Relaxed surfaces of HfPt5Al (P4/mmm)

Miller indices refer to the conventional cell with roughly a = 4.0 Å, c = 7.1 Å. A slab's termination, or an adsorbate's site, needn't be the most stable one. Unless it was free, the lattice is the bulk crystal's, which may come from another functional.

A (112) slab (5 Al, 5 Hf and 25 Pt atoms), relaxed in r2SCAN:
35
Lattice="5.6506 0 0 0 9.053 0 0 0 24.126" pbc="T T F"
Pt 1.46 3.134 7.525
Pt 4.19 3.134 7.525
Pt 2.825 5.494 7.562
Al 0 0.97 7.651
Hf 0 5.545 7.789
Pt 1.428 7.918 7.831
Pt 4.222 7.918 7.831
Pt 1.417 1.279 9.693
Pt 4.234 1.279 9.693
Pt 0 3.713 9.842
Hf 2.825 3.758 9.809
Al 2.825 8.277 9.858
Pt 1.417 6.183 10.044
Pt 4.233 6.183 10.044
Pt 1.414 8.618 11.919
Pt 4.236 8.618 11.919
Hf 0 1.999 12.063
Pt 2.825 1.999 12.063
Al 0 6.526 12.063
Pt 1.414 4.434 12.207
Pt 4.236 4.434 12.207
Pt 1.417 6.868 14.082
Pt 4.233 6.868 14.082
Hf 2.825 0.24 14.317
Pt 0 0.286 14.284
Al 2.825 4.774 14.268
Pt 1.417 2.72 14.433
Pt 4.234 2.72 14.433
Pt 1.428 5.134 16.295
Pt 4.222 5.134 16.295
Hf 0 7.506 16.337
Al 0 3.028 16.475
Pt 1.46 0.865 16.601
Pt 4.19 0.865 16.601
Pt 2.825 7.558 16.564

A (111) slab (8 Al, 8 Hf and 40 Pt atoms), relaxed in r2SCAN:
56
Lattice="5.6506 0 0 0 15.2329 0 0 0 25.4949" pbc="T T F"
Al 0 1.921 8.003
Pt 1.46 0.003 8.102
Pt 4.19 0.003 8.102
Pt 1.453 7.97 8.496
Pt 4.198 7.97 8.496
Pt 2.825 12.926 8.727
Pt 0 5.645 8.826
Hf 0 13.029 8.867
Hf 2.825 5.715 9.013
Pt 1.428 3.338 9.344
Pt 4.222 3.338 9.344
Pt 1.477 10.675 9.335
Pt 4.174 10.675 9.335
Al 2.825 1.233 9.874
Al 0 8.876 10.28
Pt 1.427 14.448 10.761
Pt 4.224 14.448 10.761
Pt 1.411 6.909 11.045
Pt 4.24 6.909 11.045
Hf 2.825 12.034 11.336
Hf 0 4.523 11.415
Pt 0 12.002 11.354
Pt 2.825 4.508 11.505
Pt 1.434 2.076 11.887
Pt 4.217 2.076 11.887
Pt 1.418 9.708 12.147
Pt 4.233 9.708 12.147
Al 0 0.141 12.574
Al 2.825 7.756 12.921
Pt 1.408 13.422 13.348
Pt 4.243 13.422 13.348
Pt 1.391 5.821 13.608
Pt 4.259 5.821 13.608
Pt 0 3.388 13.99
Hf 2.825 3.374 14.08
Pt 2.825 11.127 14.141
Hf 0 11.095 14.159
Pt 1.415 0.988 14.45
Pt 4.236 0.988 14.45
Pt 1.398 8.682 14.734
Pt 4.252 8.682 14.734
Al 2.825 14.254 15.214
Al 0 6.664 15.621
Pt 1.397 4.559 16.151
Pt 4.253 4.559 16.151
Pt 1.348 12.454 16.16
Pt 4.302 12.454 16.16
Hf 0 2.182 16.481
Hf 2.825 10.1 16.628
Pt 2.825 2.252 16.669
Pt 0 10.204 16.768
Pt 1.372 15.159 16.999
Pt 4.278 15.159 16.999
Pt 1.365 7.893 17.393
Pt 4.286 7.893 17.393
Al 2.825 5.976 17.492

A (101) slab (8 Al, 8 Hf and 40 Pt atoms), relaxed in r2SCAN:
56
Lattice="7.9912 0 0 0 8.1236 0 0 0 28.9155" pbc="T T F"
Pt 1.998 7.228 7.659
Pt 1.998 4.608 8.296
Pt 5.993 4.632 8.34
Pt 0.019 0.778 8.592
Pt 3.977 0.778 8.592
Al 1.998 2.166 9.103
Al 5.993 2.153 9.116
Hf 0.036 6.238 9.318
Hf 3.96 6.238 9.318
Pt 0.003 3.45 9.953
Pt 3.992 3.45 9.953
Pt 5.993 7.903 10.185
Pt 1.998 7.968 10.318
Pt 1.998 5.174 11.005
Pt 5.993 5.198 10.989
Pt 1.998 2.453 11.698
Pt 5.993 2.468 11.692
Pt 0.003 6.935 11.992
Pt 3.993 6.935 11.992
Al 5.993 0.156 12.693
Hf 3.999 4.182 12.722
Hf 7.988 4.182 12.722
Al 1.998 0.152 12.764
Pt 4 1.476 13.469
Pt 7.986 1.476 13.469
Pt 1.998 5.933 13.718
Pt 5.993 5.938 13.686
Pt 1.998 3.204 14.451
Pt 5.993 3.217 14.464
Pt 1.998 0.484 15.229
Pt 5.993 0.488 15.197
Pt 0.005 4.945 15.447
Pt 3.991 4.945 15.447
Hf 0.003 2.239 16.194
Hf 3.992 2.239 16.194
Al 1.998 6.266 16.222
Al 5.993 6.269 16.152
Pt 3.998 7.609 16.923
Pt 7.989 7.609 16.923
Pt 1.998 3.953 17.223
Pt 5.993 3.969 17.218
Pt 1.998 1.223 17.926
Pt 5.993 1.247 17.91
Pt 5.993 6.576 18.598
Pt 1.998 6.641 18.73
Pt 3.999 2.971 18.963
Pt 7.988 2.971 18.963
Hf 4.031 0.183 19.597
Hf 7.955 0.183 19.597
Al 1.998 4.268 19.8
Al 5.993 4.255 19.812
Pt 4.014 5.643 20.324
Pt 7.973 5.643 20.324
Pt 1.998 1.789 20.575
Pt 5.993 1.813 20.62
Pt 5.993 7.316 21.257

A (001) slab (4 Al, 4 Hf and 20 Pt atoms), relaxed in r2SCAN:
28
Lattice="5.6506 0 0 0 5.6506 0 0 0 29.1461" pbc="T T F"
Al 2.825 0 7.855
Pt 1.348 1.477 9.061
Pt 4.302 1.477 9.061
Pt 1.348 4.173 9.061
Pt 4.302 4.173 9.061
Pt 2.825 0 10.969
Hf 0 0 11.051
Pt 0 2.825 11.084
Hf 2.825 2.825 11.051
Pt 1.423 1.403 13.043
Pt 4.228 1.403 13.043
Pt 1.423 4.248 13.043
Pt 4.228 4.248 13.043
Al 0 2.825 14.547
Al 2.825 0 14.599
Pt 1.403 1.423 16.103
Pt 4.248 1.423 16.103
Pt 1.403 4.228 16.103
Pt 4.248 4.228 16.103
Hf 0 0 18.095
Pt 2.825 0 18.062
Hf 2.825 2.825 18.095
Pt 0 2.825 18.177
Pt 1.477 1.348 20.085
Pt 4.173 1.348 20.085
Pt 1.477 4.302 20.085
Pt 4.173 4.302 20.085
Al 0 2.825 21.291

A (113) slab (12 Al, 12 Hf and 60 Pt atoms), relaxed in r2SCAN:
84
Lattice="5.6506 0 0 0 22.0788 0 0 0 25.8611" pbc="T T F"
Al 0 0.468 7.717
Pt 1.493 2.394 7.765
Pt 4.158 2.394 7.765
Pt 1.408 13.337 7.892
Pt 4.243 13.337 7.892
Pt 2.825 4.659 8.324
Pt 0 15.58 8.334
Hf 0 4.615 8.556
Hf 2.825 15.604 8.622
Pt 1.424 6.92 9.08
Pt 4.226 6.92 9.08
Pt 1.389 17.868 9.074
Pt 4.262 17.868 9.074
Al 2.825 19.917 9.232
Al 0 8.986 9.286
Pt 1.452 11.046 9.581
Pt 4.199 11.046 9.581
Pt 1.448 22.002 9.552
Pt 4.202 22.002 9.552
Hf 2.825 2.376 10.144
Pt 0 2.307 10.16
Hf 0 13.423 10.201
Pt 2.825 13.356 10.236
Pt 1.421 4.705 10.871
Pt 4.23 4.705 10.871
Pt 1.401 15.752 10.94
Pt 4.25 15.752 10.94
Al 2.825 6.801 11.118
Al 0 17.852 11.153
Pt 1.419 8.865 11.368
Pt 4.232 8.865 11.368
Pt 1.419 19.896 11.369
Pt 4.232 19.896 11.369
Hf 0 0.169 12.023
Pt 2.825 0.187 12.018
Pt 0 11.207 12.005
Hf 2.825 11.207 12.037
Pt 1.41 2.532 12.627
Pt 4.241 2.532 12.627
Pt 1.412 13.573 12.675
Pt 4.238 13.573 12.675
Al 0 4.632 12.898
Al 2.825 15.665 12.964
Pt 1.413 6.723 13.186
Pt 4.238 6.723 13.186
Pt 1.416 17.764 13.234
Pt 4.235 17.764 13.234
Hf 0 9.089 13.824
Pt 0 20.109 13.844
Hf 2.825 20.127 13.838
Pt 2.825 9.089 13.856
Pt 1.406 0.401 14.492
Pt 4.244 0.401 14.492
Pt 1.406 11.431 14.493
Pt 4.244 11.431 14.493
Al 2.825 2.444 14.708
Al 0 13.495 14.743
Pt 1.425 4.544 14.921
Pt 4.226 4.544 14.921
Pt 1.405 15.592 14.99
Pt 4.246 15.592 14.99
Pt 0 6.94 15.625
Hf 2.825 6.873 15.66
Hf 0 17.92 15.717
Pt 2.825 17.989 15.701
Pt 1.374 9.25 16.281
Pt 4.277 9.25 16.281
Pt 1.377 20.373 16.309
Pt 4.274 20.373 16.309
Al 0 0.38 16.629
Al 2.825 11.31 16.576
Pt 1.436 2.428 16.787
Pt 4.214 2.428 16.787
Pt 1.401 13.377 16.781
Pt 4.25 13.377 16.781
Hf 0 4.692 17.239
Hf 2.825 15.681 17.305
Pt 2.825 4.717 17.527
Pt 0 15.637 17.537
Pt 1.418 6.959 17.969
Pt 4.233 6.959 17.969
Pt 1.333 17.902 18.096
Pt 4.318 17.902 18.096
Al 2.825 19.828 18.144

A (214) slab (9 Al, 9 Hf and 45 Pt atoms), relaxed in r2SCAN with the first 23 atoms held:
63
Lattice="8.9344 0 0 3.5738 10.0556 0 0 0 26.0211" pbc="T T F"
Pt 4.467 4.94 10.98
Pt 5.361 0.881 11.271
Al 6.254 3.228 11.439
Pt 8.041 8.256 11.439
Pt 7.148 5.575 11.608
Pt 8.041 1.516 11.899
Hf 10.721 8.891 12.068
Pt 9.828 6.21 12.237
Pt 1.787 2.151 12.528
Al 2.68 4.498 12.696
Pt 4.467 9.526 12.696
Pt 3.574 6.845 12.865
Pt 4.467 2.786 13.156
Hf 3.574 0.105 13.325
Pt 6.254 7.48 13.494
Pt 7.148 3.421 13.784
Pt 6.254 0.74 13.953
Al 8.041 5.768 13.953
Pt 8.934 8.115 14.122
Pt 9.828 4.056 14.413
Hf 8.934 1.375 14.582
Pt 11.615 8.75 14.75
Pt 3.574 4.691 15.041
Pt 10.726 7.044 7.574
Pt 9.914 4.455 7.725
Al 11.653 9.454 7.774
Pt 8.975 1.745 7.991
Pt 4.532 7.684 8.189
Pt 2.678 2.391 8.483
Hf 3.531 5.033 8.452
Pt 6.244 5.717 8.831
Pt 7.091 8.321 8.767
Al 4.449 0.71 8.882
Pt 5.335 3.072 9.088
Pt 9.77 9.064 9.343
Hf 8.884 6.321 9.515
Pt 7.958 3.687 9.645
Pt 3.567 9.686 10.044
Al 0.892 1.974 10.216
Pt 2.644 7.025 10.175
Pt 1.738 4.318 10.394
Pt 2.684 0.254 10.641
Hf 5.379 7.587 10.786
Pt 2.697 1.981 15.212
Al 4.436 7.058 15.19
Pt 5.366 9.376 15.388
Pt 6.246 5.322 15.587
Hf 5.352 2.671 15.865
Pt 8.081 10.02 16.029
Pt 8.99 5.961 16.329
Pt 7.217 0.684 16.636
Pt 8.126 3.33 16.619
Al 9.887 8.347 16.563
Pt 2.697 6.578 16.914
Hf 1.831 3.933 16.978
Pt 0.856 1.273 17.2
Pt 5.261 7.237 17.492
Al 6.235 9.616 17.735
Pt 4.384 4.566 17.822
Pt 3.585 1.966 17.877
Pt 7.904 7.833 18.019
Hf 7.008 5.313 18.078
Pt 6.187 2.666 18.366

A (213) slab (16 Al, 16 Hf and 80 Pt atoms), relaxed in r2SCAN:
112
Lattice="9.053 0 0 3.5269 17.5172 0 0 0 26.3927" pbc="T T F"
Pt 1.747 0.394 7.63
Pt 5.841 7.866 7.815
Pt 7.641 16.62 7.789
Pt 11.923 16.646 8.123
Al 8.027 6.539 8.23
Pt 10.122 7.844 8.158
Al 9.824 15.308 8.219
Hf 3.426 6.551 8.416
Hf 5.246 15.324 8.441
Pt 5.862 5.118 8.481
Pt 7.67 13.865 8.499
Pt 3.52 3.82 8.821
Pt 1.089 5.175 8.766
Pt 5.307 12.572 8.846
Pt 2.881 13.957 8.789
Pt 5.886 2.522 9.136
Pt 7.676 11.279 9.14
Pt 1.099 2.538 9.402
Pt 2.894 11.317 9.446
Al 8.045 1.185 9.506
Al 9.837 9.934 9.518
Hf 3.515 1.134 9.618
Hf 5.293 9.922 9.672
Pt 7.748 8.522 9.821
Pt 9.535 17.255 9.809
Pt 2.889 8.607 10.09
Pt 4.586 17.351 10.218
Pt 5.309 7.166 10.353
Pt 7.106 15.911 10.373
Pt 7.741 5.731 10.553
Pt 9.53 14.485 10.561
Pt 2.84 5.803 10.903
Pt 4.621 14.555 10.948
Hf 5.266 4.385 11.034
Hf 7.046 13.141 11.047
Al 9.796 4.378 11.068
Al 11.574 13.14 11.087
Pt 7.742 2.99 11.245
Pt 9.519 11.744 11.257
Pt 2.848 3.06 11.568
Pt 4.621 11.826 11.615
Pt 5.3 1.644 11.773
Pt 7.063 10.413 11.776
Pt 7.751 0.275 11.943
Pt 9.503 9.034 11.946
Pt 2.868 0.332 12.274
Pt 4.622 9.103 12.281
Al 2.525 7.725 12.452
Hf 7.069 7.693 12.49
Al 4.297 16.466 12.518
Hf 8.852 16.455 12.502
Pt 9.495 6.29 12.678
Pt 11.27 15.044 12.704
Pt 4.619 6.375 12.967
Pt 6.404 15.125 12.988
Pt 7.046 4.962 13.19
Pt 8.825 13.715 13.203
Pt 9.467 3.552 13.405
Pt 11.252 12.303 13.425
Pt 4.602 3.633 13.688
Pt 6.376 12.387 13.714
Al 2.521 2.212 13.875
Hf 7.019 2.222 13.89
Al 4.293 10.952 13.941
Hf 8.802 10.985 13.902
Pt 0.424 0.828 14.118
Pt 2.196 9.575 14.112
Pt 4.593 0.886 14.449
Pt 6.368 9.644 14.447
Pt 8.808 8.264 14.617
Pt 10.571 17.033 14.62
Pt 2.197 6.852 14.778
Pt 3.97 15.617 14.824
Pt 6.353 6.933 15.136
Pt 8.129 15.687 15.148
Al 4.297 5.537 15.306
Hf 8.825 5.536 15.345
Al 6.075 14.299 15.324
Pt 2.197 4.122 15.445
Hf 10.605 14.293 15.359
Pt 3.978 12.874 15.489
Pt 6.341 4.192 15.831
Pt 8.13 12.946 15.84
Pt 8.765 2.767 16.02
Pt 10.562 11.511 16.039
Pt 2.232 1.326 16.175
Pt 3.929 10.07 16.303
Pt 6.336 1.422 16.584
Pt 8.123 10.156 16.571
Hf 10.579 8.755 16.721
Hf 8.829 0.026 16.774
Pt 3.924 7.361 16.946
Al 6.034 8.743 16.874
Al 7.826 17.492 16.887
Pt 5.719 16.139 16.991
Pt 8.195 7.398 17.253
Pt 9.985 16.155 17.257
Pt 1.511 6.105 17.547
Pt 3.937 4.72 17.604
Pt 5.729 13.503 17.627
Pt 3.298 14.857 17.572
Pt 8.201 4.812 17.893
Pt 10.01 13.559 17.912
Hf 1.572 3.353 17.952
Hf 3.392 12.126 17.976
Al 6.047 3.369 18.174
Pt 5.749 10.833 18.235
Al 7.844 12.138 18.163
Pt 3.948 2.031 18.27
Pt 8.23 2.058 18.604
Pt 10.03 10.812 18.577
Pt 1.545 0.767 18.763

A (213) slab (8 Al, 8 Hf and 40 Pt atoms), relaxed in r2SCAN with the first 21 atoms held:
56
Lattice="8.9344 0 0 -1.7869 8.8749 0 0 0 26.1801" pbc="T T F"
Hf 3.574 4.317 11.06
Al 2.68 8.755 11.06
Pt 4.467 6.995 11.273
Pt 5.361 2.179 11.56
Pt 6.254 4.857 11.772
Pt 7.148 7.535 11.985
Pt 8.041 2.719 12.272
Al 0.893 0.959 12.484
Hf 0 5.397 12.484
Pt 0.893 8.074 12.697
Pt 1.787 3.258 12.984
Pt 2.68 5.936 13.196
Pt 3.574 8.614 13.409
Pt 4.467 3.798 13.696
Al 6.254 2.038 13.908
Hf 5.361 6.476 13.908
Pt 8.041 0.279 14.121
Pt 7.148 4.338 14.408
Pt -0.893 7.016 14.62
Pt 1.787 0.818 14.833
Pt 0.893 4.877 15.12
Pt 8.184 1.622 7.621
Pt 0.051 4.198 7.787
Pt -0.82 8.389 8.128
Al 0.906 6.594 8.214
Hf 1.796 2.109 8.413
Pt 2.749 4.771 8.496
Pt 3.609 0.059 8.753
Pt 4.48 2.708 8.822
Pt 5.284 5.28 9.15
Pt 6.208 0.571 9.397
Al 6.171 7.65 9.532
Hf 7.11 3.217 9.615
Pt -0.945 5.936 9.815
Pt -0.06 1.066 10.204
Pt 0.856 3.813 10.365
Pt 1.777 6.478 10.554
Pt 2.684 1.655 10.911
Al 2.657 3.141 15.321
Hf 1.772 7.575 15.355
Pt 4.463 1.364 15.485
Pt 3.576 5.416 15.833
Pt 4.493 8.088 16.036
Pt 7.21 1.879 16.289
Pt 6.308 5.963 16.559
Hf 7.185 8.653 16.727
Al -0.837 4.205 16.844
Pt 0.926 2.416 16.962
Pt 0.063 6.591 17.251
Pt 2.652 0.294 17.559
Pt 3.504 2.954 17.617
Pt 2.602 7.138 17.908
Hf 5.316 0.939 17.972
Pt 6.122 3.503 18.236
Al 4.423 5.292 18.156
Pt 5.289 7.697 18.576

A (113) slab (6 Al, 6 Hf and 30 Pt atoms), relaxed in r2SCAN with the first 17 atoms held:
42
Lattice="5.6506 0 0 2.8253 11.0394 0 0 0 25.5909" pbc="T T F"
Pt 1.413 4.732 10.85
Pt 4.238 4.732 10.85
Al 2.825 6.798 11.12
Pt 4.238 8.863 11.391
Pt 7.063 8.863 11.391
Pt 2.825 0.193 12.025
Hf 5.651 0.193 12.025
Pt 1.413 2.563 12.66
Pt 4.238 2.563 12.66
Al 5.651 4.628 12.931
Pt 4.238 6.694 13.201
Pt 7.063 6.694 13.201
Pt 2.825 9.064 13.836
Hf 5.651 9.064 13.836
Pt 1.413 0.394 14.471
Pt 4.238 0.394 14.471
Al 2.825 2.459 14.741
Al 5.651 0.443 7.721
Pt 1.495 2.367 7.782
Pt 4.156 2.367 7.782
Pt 2.825 4.633 8.301
Hf 5.651 4.597 8.534
Pt 4.216 6.894 9.055
Pt 7.085 6.894 9.055
Al 5.651 8.918 9.256
Pt 4.272 10.982 9.569
Pt 7.029 10.982 9.569
Pt 5.651 2.325 10.181
Hf 2.825 2.398 10.17
Pt 1.424 4.539 14.957
Pt 4.227 4.539 14.957
Pt 5.651 6.938 15.643
Hf 2.825 6.88 15.67
Pt 4.273 9.26 16.274
Pt 7.028 9.26 16.274
Al 5.651 0.308 16.561
Pt 1.43 2.383 16.799
Pt 4.221 2.383 16.799
Hf 5.651 4.663 17.264
Pt 2.825 4.69 17.532
Pt 4.232 6.94 17.974
Pt 7.069 6.94 17.974

A (111) slab (4 Al, 4 Hf and 20 Pt atoms), relaxed in r2SCAN with the first 11 atoms held:
28
Lattice="5.6506 0 0 2.8253 7.6164 0 0 0 24.7509" pbc="T T F"
Hf 2.825 5.52 10.692
Pt 5.651 5.52 10.692
Pt 1.413 3.134 11.259
Pt 4.238 3.134 11.259
Al 2.825 1.188 12.003
Pt 4.238 6.859 12.747
Pt 7.063 6.859 12.747
Pt 2.825 4.472 13.315
Hf 5.651 4.472 13.315
Pt 1.413 2.086 13.883
Pt 4.238 2.086 13.883
Pt 1.466 1.328 7.662
Pt 4.185 1.328 7.662
Pt 2.825 6.595 8.018
Hf 5.651 6.611 8.222
Pt 4.169 4.279 8.596
Pt 7.132 4.279 8.596
Al 5.651 2.352 9.356
Pt 1.397 0.316 10.181
Pt 4.254 0.316 10.181
Al 5.651 0.114 14.682
Pt 4.217 5.752 15.41
Pt 7.084 5.752 15.41
Hf 2.825 3.373 15.841
Pt 5.651 3.489 15.953
Pt 1.365 1.153 16.52
Pt 4.286 1.153 16.52
Al 5.651 6.894 16.965

A (100) slab (4 Al, 4 Hf and 20 Pt atoms), relaxed in r2SCAN with the first 14 atoms held:
28
Lattice="3.9956 0 0 0 7.073 0 0 0 28.9845" pbc="T T F"
Hf 0 0 11.496
Pt 1.998 2.006 11.496
Pt 1.998 5.067 11.496
Pt 1.998 0 13.493
Pt 0 2.006 13.493
Al 1.998 3.537 13.493
Pt 0 5.067 13.493
Hf 0 0 15.491
Pt 1.998 2.006 15.491
Pt 1.998 5.067 15.491
Pt 1.998 0 17.489
Pt 0 2.006 17.489
Al 1.998 3.537 17.489
Pt 0 5.067 17.489
Pt 1.998 1.962 7.481
Pt 1.998 5.111 7.481
Hf 0 0 7.639
Pt 1.998 0 9.464
Pt 0 2.016 9.496
Al 1.998 3.537 9.463
Pt 0 5.057 9.496
Hf 0 0 19.532
Pt 1.998 2.019 19.472
Pt 1.998 5.054 19.472
Pt 1.998 0 21.439
Pt 0 2.022 21.415
Pt 0 5.051 21.415
Al 1.998 3.537 21.513

A (101) slab (4 Al, 4 Hf and 20 Pt atoms), relaxed in r2SCAN with the first 11 atoms held:
28
Lattice="3.9956 0 0 0 8.1236 0 0 0 28.1626" pbc="T T F"
Al 1.998 0.131 11.965
Hf 0 4.193 11.965
Pt 0 1.464 12.718
Pt 1.998 5.94 12.952
Pt 1.998 3.211 13.705
Pt 1.998 0.482 14.458
Pt 0 4.957 14.691
Hf 0 2.228 15.444
Al 1.998 6.29 15.444
Pt 0 7.623 16.197
Pt 1.998 3.974 16.431
Pt 1.998 4.614 7.583
Pt 0 0.772 7.884
Al 1.998 2.152 8.396
Hf 0 6.249 8.573
Pt 0 3.477 9.212
Pt 1.998 7.894 9.454
Pt 1.998 5.195 10.237
Pt 1.998 2.459 10.954
Pt 0 6.937 11.229
Pt 1.998 1.262 17.166
Pt 1.998 6.582 17.885
Pt 0 3.014 18.195
Hf 0 0.207 18.892
Al 1.998 4.27 19.067
Pt 0 5.652 19.597
Pt 1.998 1.832 19.856
Pt 1.998 7.344 20.531
